Relaxed structures: amorphous SiO2/HfO2 with an oxide layer of 75% Ra and 25% Ce

Each slab has the added oxide between SiO2 below and HfO2 above. Learned potentials melted, quenched and relaxed it. DFT then relaxed only its middle, for up to 12 steps.

A slab (Ce2Hf24O106Ra6Si24), relaxed in r2SCAN:
162
Lattice="10.5 0 0 0 10.5 0 0 0 30" pbc="T T F"
O 3.771 7.743 5.39
O 9.585 5.311 5.494
O 9.465 2.635 5.617
O 9.933 0.17 5.668
O 1.26 6.575 5.667
O 5.697 9.625 5.671
O 1.648 9.165 5.768
O 7.476 1.032 6.031
O 9.752 8.157 6.047
Si 2.315 7.725 6.087
Si 10.224 6.617 6.232
O 6.062 6.858 6.161
Si 5.131 8.196 6.177
Si 9.016 1.282 6.385
O 4.958 1.707 6.367
Si 9.757 3.975 6.422
Si 0.182 9.459 6.384
Si 6.038 0.501 6.494
O 5.662 4.224 6.736
O 0.708 3.971 7.139
Si 4.71 3.021 7.306
O 3.136 3.356 7.333
Si 5.891 5.716 7.336
O 8.655 4.036 7.611
O 2.402 7.455 7.697
O 4.741 8.423 7.748
O 9.818 6.382 7.803
O 9.345 1.273 8.005
O 0.458 9.829 7.96
O 6.136 0.165 8.053
Si 1.774 3.389 8.204
O 4.539 5.926 8.227
O 7.151 5.95 8.324
Si 8.667 5.42 8.444
Si 3.788 7.325 8.504
O 1.317 1.88 8.635
Si 0.189 0.711 8.794
O 5.104 2.772 8.85
O 1.95 4.304 9.521
Si 6.23 10.434 9.614
O 7.551 9.538 9.815
O 9.244 5.181 9.933
O 3.642 7.545 10.086
O 10.401 0.283 10.308
Si 5.892 2.853 10.274
O 4.984 9.73 10.383
O 6.399 1.293 10.487
O 7.141 3.824 10.56
O 9.038 7.687 10.564
O 6.209 7.462 10.778
O 0.895 6.268 10.937
Si 9.785 6.318 10.932
Si 7.584 8.326 10.869
Si 1.702 4.859 11.019
Si 4.747 8.227 11.088
O 4.832 3.15 11.49
O 3.078 5.087 11.831
Si 10.255 0.572 11.896
O 0.844 3.743 11.885
O 9.185 1.713 12.19
O 1.204 1.101 12.409
O 9.23 5.897 12.386
O 7.502 8.964 12.362
Ce 8.307 3.6 12.52
Si 4.001 4.006 12.637
O 4.368 8.425 12.601
O 9.933 9.764 12.82
Si 1.336 2.619 13.002
Ra 5.39 0.597 13.084
O 2.986 2.752 13.152
Si 8.583 9.172 13.57
O 7.002 2.854 13.674
O 4.708 4.584 13.938
Si 9.576 6.25 13.992
O 8.945 7.74 14.243
O 0.615 6.178 14.328
O 0.797 2.771 14.474
O 8.668 5.059 14.639
O 7.911 10.138 14.634
Ra 3.184 6.954 15.042
O 4.697 1.554 15.634
Ce 3.053 2.805 15.735
Ra 10.082 0.795 16.074
Ra 6.531 4.17 16.114
O 3.078 4.684 16.31
Ra 0.273 4.811 16.679
Ra 6.187 10.081 16.683
O 4.949 7.684 17.046
O 8.27 2.298 17.138
O 1.518 2.19 17.199
O 1.478 7.147 17.187
O 10.134 0.933 18.867
O 6.82 6.19 18.864
O 9.911 6.173 18.929
O 3.285 0.814 18.983
O 6.466 0.925 18.957
O 6.466 3.444 18.995
O 10.175 3.449 19.041
Hf 1.194 7.53 19.007
Hf 5.062 7.512 18.963
O 9.985 8.734 18.98
O 6.762 8.753 18.992
Hf 8.38 2.174 19.121
O 3.196 3.369 19.075
O 3.122 8.397 19.136
Hf 1.417 2.094 19.211
Hf 4.843 2.067 19.547
Hf 8.374 7.384 19.505
O 4.664 5.855 20.125
O 1.544 5.876 20.186
Hf 6.605 4.817 20.447
Hf 10.107 4.798 20.506
Hf 3.123 9.911 20.521
Hf 10.13 10.107 20.506
Hf 3.094 4.679 20.575
Hf 6.626 10.089 20.582
O 1.407 0.667 20.682
O 8.361 0.711 20.657
O 8.335 3.482 20.863
O 8.344 5.975 20.916
O 4.961 8.672 20.916
O 4.876 0.705 20.981
O 1.346 3.433 20.996
O 1.305 8.692 20.972
O 8.362 8.707 21.05
O 4.904 3.464 21.06
O 3.119 4.596 22.647
O 6.617 4.597 22.65
O 10.113 4.597 22.654
O 3.12 9.848 22.664
O 10.118 9.848 22.664
O 6.622 9.851 22.665
O 3.119 7.322 22.847
O 3.118 2.068 22.85
O 6.618 2.069 22.858
O 10.117 2.07 22.851
O 6.618 7.324 22.852
O 10.119 7.322 22.851
Hf 1.368 3.186 23.134
Hf 4.868 3.184 23.135
Hf 8.367 3.187 23.139
Hf 1.369 8.439 23.145
Hf 4.869 8.44 23.144
Hf 8.369 8.44 23.146
Hf 3.117 0.603 24.247
Hf 10.118 0.604 24.246
Hf 3.118 5.849 24.232
Hf 6.616 5.849 24.236
Hf 10.118 5.85 24.238
Hf 6.618 0.601 24.25
O 1.369 4.557 24.603
O 4.867 4.555 24.605
O 8.364 4.557 24.611
O 1.368 9.809 24.618
O 4.869 9.807 24.619
O 8.371 9.809 24.621
O 1.368 1.753 24.668
O 4.864 1.75 24.671
O 8.369 1.752 24.672
O 1.37 6.997 24.665
O 4.866 6.996 24.665
O 8.368 6.997 24.666

A slab (Ce2Hf24O106Ra6Si24), relaxed in r2SCAN:
162
Lattice="10.5 0 0 0 10.5 0 0 0 30" pbc="T T F"
O 0.125 0.099 5.268
O 0.422 7.996 5.326
O 2.744 9.601 5.475
O 8.546 9.056 5.572
O 8.246 1.367 5.693
Si 1.164 9.407 5.734
O 8.871 6.288 5.835
O 7.656 3.997 5.877
Si 9.131 0.048 5.975
Si 9.46 7.758 6.056
O 4.395 0.877 6.425
O 6.388 6.367 6.412
O 4.925 8.612 6.49
Si 7.702 5.45 6.611
Si 7.792 2.586 6.682
Si 3.871 9.848 6.66
O 3.899 6.18 7.133
O 3.931 3.467 7.236
Si 5.206 7.167 7.173
O 6.352 2.299 7.336
O 1.158 9.436 7.346
Si 4.771 2.083 7.468
O 9.299 10.493 7.605
O 9.624 7.905 7.691
O 8.867 2.793 7.894
Si 3.706 4.853 8.068
O 7.91 5.144 8.217
Si 10.282 9.322 8.152
O 3.472 9.816 8.248
O 5.641 7.363 8.738
O 2.251 5.004 8.767
O 4.45 1.598 8.981
Si 8.786 3.986 9.004
O 10.243 4.662 8.993
O 4.798 4.951 9.292
Si 4.449 10.494 9.349
O 6.002 10.005 9.41
O 0.214 9.613 9.649
Si 1.053 4.903 9.883
Si 5.299 6.358 9.999
O 8.24 3.944 10.531
O 8.355 9.688 10.606
Si 6.887 10.319 10.742
O 1.981 1.288 10.812
O 1.036 6.284 10.75
O 3.919 10.233 10.843
O 0.879 3.61 10.936
O 6.562 5.861 10.947
O 6.958 1.42 10.959
Si 9.901 9.9 11.003
O 4.321 6.992 11.082
O 9.065 6.514 11.27
Si 8.014 5.347 11.414
O 10.083 0.988 11.491
Si 0.83 2.102 11.562
Si 3.261 0.905 11.72
O 4.106 2.276 11.856
Si 0.031 7.008 11.864
O 10.435 8.673 11.934
O 6.189 9.659 12.07
Ce 6.037 2.905 12.158
O 7.943 4.656 12.902
O 2.887 0.345 13.176
O 1.128 2.289 13.158
Ce 4.86 7.608 13.189
O 0.291 6.528 13.332
Si 6.491 10.237 13.63
O 6.231 1.38 13.673
O 5.66 4.334 13.876
O 8.007 9.935 13.924
O 6.773 6.755 14.034
Si 7.025 5.195 14.244
Si 1.958 1.207 14.257
Ra 9.069 1.79 14.445
O 5.345 9.427 14.432
O 3.651 6.997 14.569
Ra 1.647 4.922 14.767
O 0.9 0.256 14.931
O 2.807 2.167 15.21
Ra 9.723 8.452 15.323
O 7.649 4.677 15.633
O 10.314 3.334 16.022
Ra 5.024 3.099 16.283
O 10.398 6.064 16.412
O 9.129 0.297 16.512
Ra 4.308 8.766 16.89
Hf 9.36 4.608 17.047
O 6.88 1.547 17.185
Si 7.801 0.195 17.344
O 7.019 9.26 17.267
Ra 1.246 1.777 17.861
O 0.058 4.178 18.658
O 8.051 3.89 18.806
O 2.825 4.028 18.783
O 2.913 10.175 18.798
O 5.534 3.681 18.894
O 5.527 7.138 18.863
O 2.794 7.18 18.941
O 0.139 10.189 18.879
O 8.078 0.261 19.005
O 0.283 7.193 19.046
O 5.562 0.158 19.079
O 8.012 7.064 19.073
Hf 6.653 1.953 19.369
Hf 1.486 5.497 19.363
Hf 6.746 8.836 19.372
Hf 6.687 5.437 19.454
Hf 1.435 8.835 19.495
O 10.426 1.97 20.384
Hf 3.962 3.612 20.449
Hf 4.029 0.191 20.48
Hf 9.536 0.176 20.513
Hf 9.417 3.676 20.473
Hf 4.128 7.153 20.524
Hf 9.412 7.157 20.574
O 5.223 1.967 20.737
O 5.248 8.846 20.741
O 5.212 5.402 20.779
O 2.786 1.898 20.891
O 7.946 2.033 20.926
O 0.035 5.391 20.851
O 8.027 8.937 20.927
O 2.705 5.433 20.985
O 7.96 5.377 21.004
O 0.059 8.886 21.011
O 2.758 8.892 21.035
O 3.881 0.166 22.636
O 9.134 0.167 22.648
O 3.881 3.673 22.641
O 9.133 3.67 22.649
O 3.881 7.165 22.638
O 9.134 7.164 22.648
O 1.355 0.166 22.834
O 6.606 0.167 22.838
O 1.352 3.67 22.828
O 6.607 3.668 22.838
O 1.351 7.163 22.834
O 6.605 7.167 22.84
Hf 2.471 1.919 23.116
Hf 7.724 1.917 23.128
Hf 2.472 5.417 23.121
Hf 7.723 5.419 23.132
Hf 2.469 8.915 23.118
Hf 7.721 8.917 23.13
Hf 5.132 0.166 24.223
Hf 10.389 0.165 24.229
Hf 5.135 3.667 24.226
Hf 10.389 3.666 24.23
Hf 5.131 7.167 24.227
Hf 10.387 7.164 24.232
O 1.036 1.919 24.645
O 3.839 1.918 24.59
O 6.28 1.917 24.65
O 9.093 1.917 24.603
O 3.837 5.426 24.599
O 9.091 5.423 24.609
O 3.838 8.918 24.591
O 9.094 8.918 24.601
O 1.036 5.412 24.652
O 6.279 5.415 24.654
O 1.037 8.914 24.651
O 6.28 8.917 24.654

A slab (Ce2Hf24O106Ra6Si24), relaxed in r2SCAN:
162
Lattice="10.5 0 0 0 10.5 0 0 0 30" pbc="T T F"
O 7.008 1.477 5.446
O 7.602 4.289 5.479
O 7.91 9.407 5.531
O 3.692 1.853 5.646
O 3.615 4.779 5.747
O 8.846 6.849 5.704
O 2.352 7.379 5.822
O 5.194 10.15 5.85
O 0.074 8.82 6.054
O 2.514 9.981 6.148
Si 6.789 10.482 6.09
Si 7.038 2.917 6.216
Si 9.007 8.393 6.257
Si 3.836 0.393 6.4
Si 3.943 3.288 6.401
Si 7.943 5.652 6.351
Si 1.629 8.667 6.542
Si 2.973 6.073 6.569
O 6.534 6.389 6.663
O 5.534 3.272 6.756
O 1.665 5.462 7.32
O 8.116 2.613 7.382
O 2.869 3.189 7.63
O 4.109 6.675 7.575
O 8.678 5.124 7.715
O 6.96 10.434 7.711
O 0.127 3.354 7.934
O 8.649 8.45 7.855
O 3.984 0.674 8.005
Si 5.672 6.67 7.995
Si 1.584 4.051 8.098
Si 9.042 3.619 8.23
O 1.655 8.47 8.169
Si 7.398 9.168 8.631
O 6.181 8.06 8.691
O 5.913 5.393 8.963
Si 3.565 0.818 9.56
O 1.789 4.245 9.693
Si 1.516 8.963 9.677
O 8.791 3.48 9.825
O 2.257 10.383 9.802
O 7.924 9.743 10.013
O 3.171 2.222 10.13
O 0.051 9.376 10.232
Si 5.594 5.186 10.536
O 4.644 0.125 10.59
O 0.147 6.481 10.677
O 2.26 7.942 10.698
O 4.396 4.171 10.838
Si 2.758 3.727 10.933
Si 9.139 9.38 11.001
O 5.326 6.648 11.157
Si 8.377 3.924 11.317
O 6.83 4.422 11.311
Si 1.58 6.627 11.421
O 6.838 1.082 11.591
O 8.816 7.947 11.607
O 2.478 5.361 11.775
Si 5.608 0.066 11.889
O 9.229 5.08 12.022
Si 9.725 6.694 12.146
O 6.105 9.035 12.098
O 9.223 0.062 12.152
O 2.336 2.968 12.345
O 8.661 2.677 12.368
Si 5.291 7.65 12.452
Si 8.083 1.161 12.62
Ra 2.243 0.186 12.661
O 0.785 6.992 12.874
O 3.861 7.994 13.026
O 4.934 0.632 13.262
O 6.19 6.76 13.524
Ra 4.824 3.741 13.578
O 9.009 6.792 13.715
O 7.58 0.863 14.116
Ra 0.407 4.156 14.054
Si 7.568 6.556 14.388
O 7.498 5.009 14.877
O 1.57 9.8 15.06
Ra 2.672 7.156 15.199
Hf 5.801 0.767 15.264
O 2.957 4.362 15.373
O 3.852 1.609 15.538
O 7.492 7.685 15.556
O 4.497 9.555 15.837
O 6.191 2.651 15.965
O 9.18 3.064 16.057
Ra 9.619 9.229 16.085
O 0.383 6.38 16.335
O 1.342 1.851 16.442
Hf 2.772 10.478 16.424
Hf 7.419 4.027 16.623
O 6.787 10.323 16.738
Hf 2.993 3.065 16.779
Ce 5.993 8.27 17.012
O 6.321 5.763 17.132
Hf 10.361 2.626 17.532
O 2.317 8.944 17.694
O 1.308 4.035 17.983
O 3.4 1.181 18.101
Hf 10.457 5.973 18.12
O 9.563 0.904 18.172
O 9.104 4.407 18.196
O 4.349 7.174 18.16
O 3.819 4.108 18.347
O 9.267 7.576 18.337
O 6.636 3.672 18.756
Hf 5.284 5.455 18.823
O 6.661 8.673 19.015
Ra 6.446 0.85 19.478
O 1.476 6.138 19.455
Ce 2.747 7.984 19.56
O 1.133 2.219 19.806
Hf 2.46 4.247 19.868
O 1.242 10.017 19.941
Hf 10.161 0.698 20.031
Hf 2.759 0.891 19.954
Hf 8.073 4.343 20.02
O 6.795 6.027 20.013
Hf 8.115 7.736 19.956
O 3.843 5.777 20.413
O 3.928 9.715 20.405
O 8.961 2.5 20.461
O 3.731 2.607 20.523
O 9.262 5.962 20.471
O 8.993 9.57 20.492
O 2.544 0.796 22.124
O 7.793 0.779 22.123
O 2.544 4.29 22.117
O 7.793 4.28 22.118
O 2.543 7.799 22.12
O 7.793 7.783 22.121
O 5.073 0.787 22.316
O 10.323 0.79 22.319
O 5.073 4.287 22.313
O 10.323 4.287 22.319
O 5.073 7.79 22.315
O 10.321 7.792 22.32
Hf 3.958 2.538 22.602
Hf 9.209 2.537 22.605
Hf 3.961 6.039 22.599
Hf 9.211 6.036 22.604
Hf 3.956 9.54 22.606
Hf 9.207 9.539 22.608
Hf 1.293 0.792 23.71
Hf 6.542 0.782 23.708
Hf 1.298 4.29 23.705
Hf 6.546 4.282 23.703
Hf 1.295 7.793 23.707
Hf 6.544 7.783 23.706
O 0.148 2.542 24.135
O 2.591 2.545 24.079
O 5.397 2.536 24.13
O 7.838 2.531 24.076
O 0.153 6.042 24.13
O 2.594 6.042 24.071
O 5.4 6.036 24.127
O 7.843 6.027 24.076
O 0.146 9.544 24.136
O 2.589 9.544 24.081
O 5.396 9.535 24.134
O 7.838 9.528 24.082

A slab (Ce2Hf24O106Ra6Si24), relaxed in r2SCAN:
162
Lattice="10.5 0 0 0 10.5 0 0 0 30" pbc="T T F"
O 0.666 5.363 5.242
O 9.705 2.914 5.324
O 2.442 7.147 5.612
O 4.953 0.424 5.683
O 10.183 0.298 5.751
O 7.594 1.298 5.762
O 0.193 8.203 5.848
O 2.316 9.972 5.849
Si 9.18 1.547 6.101
Si 10.303 4.247 6.058
O 4.221 5.457 6.09
Si 0.956 6.766 6.065
O 5.508 2.968 6.218
O 4.506 8.368 6.311
Si 0.749 9.684 6.314
Si 6.073 1.426 6.365
O 6.653 5.391 6.356
Si 3.874 9.891 6.386
O 9.153 5.271 6.516
Si 3.725 6.947 6.548
Si 5.353 4.503 6.735
O 0.578 3.699 7.379
Si 7.882 5.614 7.361
O 9.308 1.839 7.699
O 0.909 6.389 7.665
O 6.154 0.969 7.93
O 0.769 9.697 7.948
O 3.804 10.355 7.95
O 7.91 7.113 8.012
O 3.369 6.848 8.144
O 5.13 4.514 8.356
Si 10.492 2.656 8.475
O 7.689 4.542 8.582
Si 4.909 0.551 8.899
O 1.204 1.643 8.852
Si 2.011 6.292 8.85
Si 0.923 0.104 9.286
Si 6.298 4.841 9.476
O 1.963 4.853 9.633
Si 7.799 7.291 9.654
O 4.159 1.685 9.776
O 9.784 3.08 9.876
O 1.732 7.389 9.916
O 6.462 6.402 9.962
O 5.458 10.055 10.043
O 7.688 8.813 10.183
O 9.13 6.635 10.339
O 1.988 9.928 10.333
O 10.247 0.482 10.388
O 6 4.045 10.818
Si 10.269 2.012 11.017
Si 1.768 8.461 11.046
Si 6.746 9.877 11.012
O 7.456 0.865 11.226
Si 1.672 4.401 11.193
O 1.225 2.743 11.349
Si 9.976 6.713 11.734
O 0.304 8.192 11.684
Ce 3.5 1.752 11.81
O 0.568 5.448 11.775
O 3.002 4.208 12.046
O 2.9 8.197 12.12
O 9.559 1.822 12.432
Si 6.058 3.872 12.453
O 6.382 9.374 12.468
Si 7.911 1.663 12.595
O 5.073 2.569 12.704
O 7.539 3.232 12.693
O 9.134 6.837 13.049
O 3.153 0.059 13.237
O 5.806 5.049 13.466
Si 3.166 8.931 13.572
Ra 9.846 9.581 13.813
O 7.627 0.85 13.928
O 4.567 8.386 14.08
Ra 3.312 5.622 14.379
O 1.954 8.402 14.531
Hf 6.056 9.902 14.452
O 5.225 1.18 15.09
Ra 8.007 6.024 15.107
O 7.63 9.063 15.312
O 2.223 1.871 15.902
O 10.045 7.833 15.877
O 1.453 5.073 16.243
O 5.003 9.553 16.302
O 9.657 0.213 16.44
Hf 3.799 0.756 16.369
Hf 1.476 8.107 16.594
O 10.064 3.073 16.668
Ra 7.468 1.959 16.823
O 2.067 10.006 16.811
O 3.335 7.242 16.888
Hf 0.757 1.27 17.122
Hf 8.743 8.956 17.053
Si 0.625 4.19 17.287
O 7.005 7.61 17.422
Hf 5.005 8.082 17.611
O 4.514 1.554 18.035
O 0.136 8.586 18.167
O 1.421 3.061 18.269
O 7.254 4.098 18.416
O 0.033 5.251 18.395
O 7.794 10.123 18.496
O 4.166 9.44 18.935
O 0.734 0.569 19.082
Ra 4.101 4.305 19.176
O 4.839 6.995 19.398
Hf 4.502 0.777 19.905
O 8.933 1.987 20.033
O 1.992 7.328 20.038
O 6.255 1.857 20.094
Hf 0.564 9.043 20.098
Hf 7.581 3.557 20.227
Hf 0.468 5.783 20.237
Ra 7.418 7.003 20.193
Hf 7.744 0.373 20.299
O 2.996 1.932 20.391
Ce 0.926 2.29 20.399
O 9.921 7.417 20.43
Hf 3.701 8.177 20.497
O 1.975 4.533 20.824
O 6.073 4.688 20.936
O 9.339 4.652 20.869
O 2.433 9.779 20.895
O 5.864 9.899 20.883
O 9.422 9.949 20.927
O 0.626 3.241 22.548
O 4.129 3.238 22.544
O 7.627 3.242 22.543
O 0.634 8.492 22.53
O 4.129 8.49 22.541
O 7.628 8.492 22.534
O 0.632 0.521 22.727
O 4.133 0.517 22.74
O 7.63 0.52 22.734
O 0.634 5.766 22.733
O 4.131 5.766 22.733
O 7.632 5.769 22.731
Hf 2.382 4.651 23.027
Hf 5.882 4.652 23.022
Hf 9.38 4.654 23.028
Hf 2.381 9.903 23.019
Hf 5.882 9.904 23.024
Hf 9.381 9.907 23.013
Hf 0.63 1.986 24.128
Hf 4.132 1.989 24.129
Hf 7.631 1.991 24.127
Hf 0.634 7.243 24.116
Hf 4.133 7.237 24.124
Hf 7.633 7.242 24.119
O 2.378 0.84 24.547
O 9.383 0.843 24.544
O 2.381 3.283 24.503
O 5.879 3.283 24.498
O 9.375 3.287 24.505
O 2.384 6.092 24.549
O 5.882 6.091 24.547
O 9.383 6.097 24.547
O 2.376 8.535 24.494
O 5.885 8.532 24.496
O 9.383 8.537 24.484
O 5.884 0.841 24.555

A slab (Ce2Hf24O106Ra6Si24), relaxed in r2SCAN:
162
Lattice="10.5 0 0 0 10.5 0 0 0 30" pbc="T T F"
O 9.567 7.525 5.123
O 6.724 8.22 5.102
O 1.742 6.793 5.579
O 4.538 7.1 5.623
Si 8.147 7.855 5.891
Si 5.357 8.448 6.04
Si 0.199 6.823 6.102
O 7.968 3.675 6.272
O 10.166 5.298 6.351
Si 3.17 6.574 6.351
O 4.016 9.436 6.383
O 6.979 1.038 6.564
O 5.403 3.307 6.552
O 3.407 5.007 6.603
O 7.877 6.436 6.736
O 8.493 9.266 6.673
Si 6.842 2.643 6.9
Si 8.683 5.002 6.957
O 6.141 8.973 7.397
Si 7.304 10.127 7.385
Si 4.506 4.257 7.519
O 0.11 7.643 7.504
O 3.148 7.397 7.756
Si 3.329 9.028 7.831
O 1.824 9.548 8.081
O 5.345 5.358 8.432
O 6.963 2.756 8.51
O 3.683 3.305 8.53
O 8.854 4.557 8.531
Si 0.592 8.653 8.668
O 7.638 0.006 8.912
O 4.172 9.455 9.147
O 9.391 1.949 9.157
O 10.077 9.801 9.151
Si 8.338 3.228 9.283
Si 9.018 0.423 9.649
O 1.238 7.763 9.817
O 2.413 1.178 9.917
Si 2.947 2.694 9.909
Si 4.808 5.7 9.945
O 5.143 7.226 10.042
O 1.668 3.689 10.274
O 3.256 5.644 10.411
Si 5.067 8.768 10.383
O 9.256 7.564 10.577
O 8.078 3.771 10.784
O 6.687 8.883 10.797
O 5.648 4.804 10.984
Si 0.304 7.48 11.118
O 8.797 0.438 11.25
Si 2.009 4.974 11.209
O 3.89 2.729 11.312
Si 7.885 7.92 11.414
O 0.774 5.975 11.541
O 4.106 9.152 11.61
Ce 2.23 10.248 11.608
Si 7.132 4.772 11.667
O 7.397 6.419 11.783
O 0.679 8.728 12.036
O 2.525 4.441 12.674
O 8.451 8.774 12.675
Si 3.214 2.942 12.813
Si 8.717 10.373 12.798
O 2.143 1.74 12.992
O 7.082 4.276 13.153
O 9.996 0.475 13.557
O 7.437 0.453 13.688
O 2.347 9.709 13.726
Ra 5.231 6.194 13.932
O 4.949 10.205 13.918
O 4.144 3.034 14.169
Si 3.671 9.503 14.644
Si 6.394 10.081 14.647
Ra 8.259 2.935 14.919
O 6.789 8.572 14.866
Ce 1.109 0.821 15.03
O 3.88 8.03 15.179
O 3.302 0.037 15.849
Si 3.825 3.445 15.777
O 3.645 5.012 15.836
O 6.139 0.377 16.136
O 0.142 2.449 16.087
O 6.746 5.289 16.079
O 2.623 2.466 16.32
O 0.88 9.682 16.395
O 8.778 0.178 16.629
O 5 2.903 16.843
Ra 2.622 7.041 17.239
Ra 6.815 7.857 17.275
Hf 4.04 0.873 17.467
Hf 7.297 0.88 17.73
Hf 6.313 4.508 17.703
Hf 10.096 9.731 17.836
Hf 1.103 2.811 17.877
O 7.534 2.815 17.911
O 9.573 7.737 17.869
O 4.25 9.443 18.294
O 10.454 4.456 18.526
O 10.495 1.183 18.643
O 2.578 1.362 18.712
O 2.5 4.104 18.687
O 7.778 5.517 18.744
O 5.004 5.798 18.665
O 5.554 0.945 18.929
O 8.132 9.99 19.013
Hf 9.55 6.215 19.201
O 1.107 9.394 19.435
O 1.222 6.607 19.545
Hf 4.745 9.67 20.21
Hf 1.211 0.788 20.341
Hf 1.457 4.669 20.271
O 6.202 8.111 20.276
O 0.98 2.746 20.413
Ra 4.474 2.871 20.534
Ra 8.645 2.959 20.504
Hf 4.963 6.457 20.563
O 9.628 7.845 20.62
O 3.422 8.039 20.636
Hf 1.343 8.03 20.837
Hf 8.146 9.203 20.824
O 3.089 0.199 21.106
O 10.053 5.181 21.079
O 9.888 0.045 21.188
O 6.253 5.123 21.177
O 3.186 5.28 21.157
O 6.502 10.46 21.21
O 1.251 1.504 22.802
O 4.763 1.505 22.799
O 8.256 1.511 22.799
O 1.26 6.753 22.794
O 4.755 6.756 22.796
O 8.255 6.759 22.793
O 1.257 4.224 22.99
O 4.756 4.226 22.986
O 8.256 4.231 22.994
O 1.254 9.476 22.991
O 4.755 9.478 22.995
O 8.255 9.481 22.99
Hf 3.005 0.09 23.282
Hf 6.505 0.097 23.284
Hf 10.005 0.096 23.283
Hf 3.006 5.342 23.277
Hf 6.505 5.345 23.276
Hf 10.007 5.343 23.276
Hf 1.255 2.757 24.384
Hf 4.757 2.759 24.381
Hf 8.256 2.758 24.385
Hf 1.254 8.004 24.38
Hf 4.755 8.005 24.383
Hf 8.254 8.009 24.378
O 10.008 6.712 24.748
O 3.008 1.462 24.751
O 6.51 1.464 24.759
O 10.003 1.463 24.759
O 3.006 3.904 24.807
O 6.503 3.907 24.805
O 10.007 3.906 24.808
O 3.006 6.71 24.752
O 6.504 6.713 24.751
O 3.002 9.152 24.81
O 6.506 9.155 24.808
O 10.004 9.154 24.807

A slab (Ce2Hf24O106Ra6Si24), relaxed in r2SCAN:
162
Lattice="10.5 0 0 0 10.5 0 0 0 30" pbc="T T F"
O 8.241 4.316 5.186
O 5.349 4.508 5.319
O 0.232 5.026 5.306
O 10.277 2.437 5.708
O 2.716 5.594 5.719
O 0.695 7.567 5.776
Si 9.689 3.949 5.892
Si 6.854 4.629 6.001
O 0.072 10.287 5.954
O 8.18 1.117 6.148
Si 1.188 6.043 6.123
O 2.595 9.152 6.135
Si 3.985 4.705 6.245
O 5.634 1.477 6.368
Si 0.996 9.025 6.442
Si 9.772 1.103 6.506
O 3.477 3.138 6.483
O 6.851 6.189 6.511
O 5.046 8.304 6.947
Si 7.044 1.832 7.063
Si 4.295 1.884 7.18
O 6.988 3.467 7.152
Si 3.743 9.258 7.284
O 3.729 0.395 7.497
O 9.613 4.097 7.519
O 4.532 5.652 7.495
Si 5.669 6.847 7.45
O 0.929 5.877 7.734
O 0.747 9.041 8.053
O 9.845 1.242 8.158
O 7.288 1.22 8.559
O 4.702 2.615 8.565
Si 10.188 5.199 8.557
O 3.22 8.6 8.677
O 8.946 6.193 8.842
O 6.398 7.083 8.875
O 2.002 2.894 9.307
Si 1.729 8.758 9.311
Si 8.78 1.391 9.386
Si 7.828 7.058 9.6
Si 3.573 2.651 9.758
O 8.503 8.505 9.793
O 0.232 4.658 9.944
O 9.481 2.675 10.148
O 1.146 7.525 10.188
O 1.765 9.993 10.329
Si 0.714 3.096 10.382
O 3.571 1.263 10.593
O 8.643 0.364 10.653
O 3.995 3.808 10.79
O 7.423 6.577 11.121
Si 8.785 9.338 11.154
Si 2.216 0.681 11.306
O 0.916 1.674 11.295
O 3.314 6.008 11.701
O 1.474 3.903 11.795
Si 0.882 7.793 11.792
O 10.225 9.017 11.828
Si 3.029 4.452 11.93
O 5.186 7.797 12.239
O 7.566 8.961 12.222
O 2.412 8.293 12.314
Si 6.793 7.479 12.393
Ra 9.127 4.789 12.478
O 0.345 6.645 12.716
Si 3.669 7.248 12.674
O 2.543 0.598 12.889
O 3.387 3.924 13.408
O 7.208 6.634 13.675
Ce 1.692 2.437 14.001
O 3.634 6.932 14.224
Ra 6.471 0.637 14.257
O 7.791 3.091 14.396
O 0.452 0.984 14.9
Ra 2.197 9.203 14.864
O 10.29 3.865 15.1
Ra 5.377 4.977 15.084
O 3.251 2.229 15.421
O 8.294 10.006 15.548
Si 8.807 3.423 15.617
O 4.511 10.171 16.087
O 5.69 7.273 16.272
Hf 9.802 0.306 16.374
Ra 8.301 7.473 16.44
O 0.24 9.039 16.641
O 8.819 2.16 16.735
O 8.021 4.455 16.667
Hf 3.906 1.35 17.075
O 5.765 2.166 17.343
Hf 4.848 8.557 17.333
O 1.987 0.609 17.492
O 2.784 8.156 17.526
Ra 1.608 5.479 17.618
O 6.56 9.342 18.05
Hf 7.378 3.015 18.096
O 3.027 2.969 18.256
O 10.106 0.307 18.486
Hf 1.258 9.127 18.462
O 5.875 4.603 18.557
O 0.226 3.555 18.811
O 10.473 7.532 18.83
O 4.361 0.159 18.912
Hf 1.388 1.895 19.002
O 5.131 7.113 18.996
Si 6.23 5.934 19.435
O 7.706 6.56 19.435
O 7.803 1.233 19.471
Hf 6.394 10.31 19.7
O 7.921 3.846 19.831
O 1.481 0.108 19.963
O 2.976 5.456 20.036
Ce 4.195 3.548 20.176
O 2.668 8.606 20.177
Hf 9.449 0.208 20.397
Hf 9.283 7.437 20.434
O 8.006 9.23 20.415
Hf 9.674 3.853 20.492
O 2.67 2.078 20.63
Hf 3.855 7.149 20.567
Hf 3.396 0.068 20.667
O 5.29 1.774 20.911
O 10.391 1.996 20.946
O 5.551 5.619 20.937
O 10.298 5.672 20.974
O 10.436 9.002 21.042
O 5.139 9.148 21.004
O 4.062 0.269 22.632
O 9.312 0.272 22.634
O 4.064 3.776 22.633
O 9.314 3.769 22.634
O 4.063 7.271 22.633
O 9.313 7.273 22.633
O 1.339 0.269 22.83
O 6.593 0.271 22.83
O 1.343 3.77 22.829
O 6.592 3.771 22.831
O 1.341 7.266 22.83
O 6.592 7.272 22.828
Hf 0.228 2.021 23.116
Hf 5.48 2.02 23.114
Hf 0.228 5.518 23.116
Hf 5.478 5.521 23.116
Hf 0.227 9.018 23.115
Hf 5.478 9.022 23.115
Hf 2.814 0.268 24.217
Hf 8.066 0.27 24.221
Hf 2.816 3.77 24.22
Hf 8.066 3.77 24.22
Hf 2.815 7.267 24.22
Hf 8.064 7.271 24.218
O 1.671 2.02 24.642
O 4.112 2.022 24.585
O 6.92 2.02 24.645
O 9.363 2.023 24.591
O 1.669 5.518 24.646
O 4.112 5.523 24.592
O 6.919 5.522 24.643
O 9.36 5.521 24.588
O 1.671 9.018 24.64
O 4.113 9.02 24.59
O 6.921 9.023 24.642
O 9.363 9.021 24.592
